Relaxed structures: P63/mmc Ti(10-11) on P4/mmm FePd(101)

3 cells of Ti(10-11) on 4 of FePd(101), with [01-1-1] along [1-2-1]; the film is strained by +4.6% and +2.1% in the plane and −3.4% along its normal. The learned potential PET-MAD placed the film on the substrate, for up to three pairs of terminations. DFT then relaxed up to 6 Å on each side of the interface, with the rest of the substrate held and the rest of the film rigid, and the same atoms of each slab alone.

The interface (Fe24Pd24Ti36), relaxed in r2SCAN+rVV10:
84
Lattice="5.3998 4.5977 0 -5.3998 4.5977 0 0 0 38.4" pbc="T T F"
Fe 0 1.268 7.255
Pd -4.05 3.567 7.255
Pd -1.35 3.567 7.255
Pd 1.35 3.567 7.255
Pd 4.05 3.567 7.255
Fe -2.7 5.866 7.255
Fe 0 5.866 7.255
Fe 2.7 5.866 7.255
Fe -2.7 2.853 9.441
Fe 0 2.853 9.441
Fe 2.7 2.853 9.441
Pd -4.05 5.152 9.441
Pd -1.35 5.152 9.441
Pd 1.35 5.152 9.441
Pd 4.05 5.152 9.441
Fe 0 7.451 9.441
Pd -1.35 2.14 11.626
Pd 1.35 2.14 11.626
Fe -2.7 4.439 11.626
Fe 0 4.439 11.626
Fe 2.7 4.439 11.626
Pd -1.35 6.738 11.626
Pd 1.35 6.738 11.626
Fe 0 9.037 11.626
Fe 0.024 1.406 13.799
Pd -4.051 3.704 13.806
Pd -1.347 3.712 13.835
Pd 1.354 3.701 13.801
Pd 4.05 3.702 13.798
Fe -2.68 6.002 13.842
Fe -0.02 6.011 13.84
Fe 2.688 6.005 13.805
Pd 4.067 5.278 15.934
Fe -2.728 2.919 15.974
Fe 0.044 2.937 15.986
Fe 2.74 2.913 16.013
Pd -4.045 5.247 15.991
Pd 1.348 5.249 15.969
Fe -0.035 7.532 16.026
Pd -1.341 5.246 16.084
Fe 2.761 4.462 17.974
Fe -2.768 4.342 18.069
Fe -0.028 9.055 18.146
Pd -1.318 2.17 18.188
Fe 0.05 4.356 18.18
Pd 1.411 2.142 18.266
Pd 1.271 6.704 18.251
Pd -1.339 6.707 18.524
Ti 2.58 3.779 20.245
Ti -2.817 5.299 20.309
Ti 2.661 6.863 20.308
Ti 0.066 2.243 20.541
Ti 0.097 5.307 20.59
Ti 0.119 8.303 20.569
Ti -1.599 3.753 22.398
Ti 3.802 5.335 22.384
Ti -1.606 6.841 22.372
Ti 1.315 6.825 22.749
Ti 1.301 3.743 22.752
Ti -4.103 5.302 22.763
Ti -0.335 2.236 24.526
Ti -0.341 5.302 24.508
Ti -0.347 8.362 24.514
Ti 2.574 2.231 24.952
Ti -2.826 3.763 24.952
Ti 2.574 5.296 24.952
Ti 0.873 3.763 26.669
Ti -4.527 5.295 26.669
Ti 0.873 6.828 26.669
Ti -1.581 2.235 27.107
Ti 3.819 3.767 27.107
Ti -1.58 5.3 27.107
Ti 2.127 2.23 28.804
Ti -3.273 3.763 28.804
Ti 2.127 5.295 28.804
Ti -0.273 0.71 29.281
Ti -0.273 3.775 29.281
Ti -0.273 6.84 29.281
Ti -2.106 2.235 30.799
Ti 3.294 3.768 30.799
Ti -2.106 5.301 30.799
Ti 0.857 2.244 31.254
Ti 0.857 5.309 31.254
Ti 0.857 8.374 31.254

The strained slab of P63/mmc Ti(10-11) alone (Ti36), relaxed in r2SCAN+rVV10:
36
Lattice="5.3998 4.5977 0 -5.3998 4.5977 0 0 0 24" pbc="T T F"
Ti 2.556 3.848 6.481
Ti -2.844 5.381 6.481
Ti 2.556 6.913 6.481
Ti 0.209 2.31 6.959
Ti 0.209 5.375 6.959
Ti 0.209 8.44 6.959
Ti -1.62 3.846 8.518
Ti 3.779 5.378 8.518
Ti -1.621 6.911 8.518
Ti 1.368 3.842 9.007
Ti -4.032 5.374 9.007
Ti 1.368 6.907 9.007
Ti -0.307 2.309 10.696
Ti -0.307 5.375 10.696
Ti -0.307 8.44 10.696
Ti 2.646 2.31 11.14
Ti -2.754 3.842 11.14
Ti 2.646 5.375 11.14
Ti 0.945 3.842 12.857
Ti -4.455 5.374 12.857
Ti 0.945 6.907 12.857
Ti -1.508 2.314 13.295
Ti 3.892 3.846 13.295
Ti -1.508 5.379 13.295
Ti 2.199 2.31 14.992
Ti -3.201 3.842 14.992
Ti 2.199 5.375 14.992
Ti -0.201 0.789 15.469
Ti -0.201 3.854 15.469
Ti -0.201 6.919 15.469
Ti -2.034 2.315 16.987
Ti 3.366 3.847 16.987
Ti -2.033 5.38 16.987
Ti 0.929 2.323 17.442
Ti -4.471 3.856 17.442
Ti 0.929 5.388 17.442
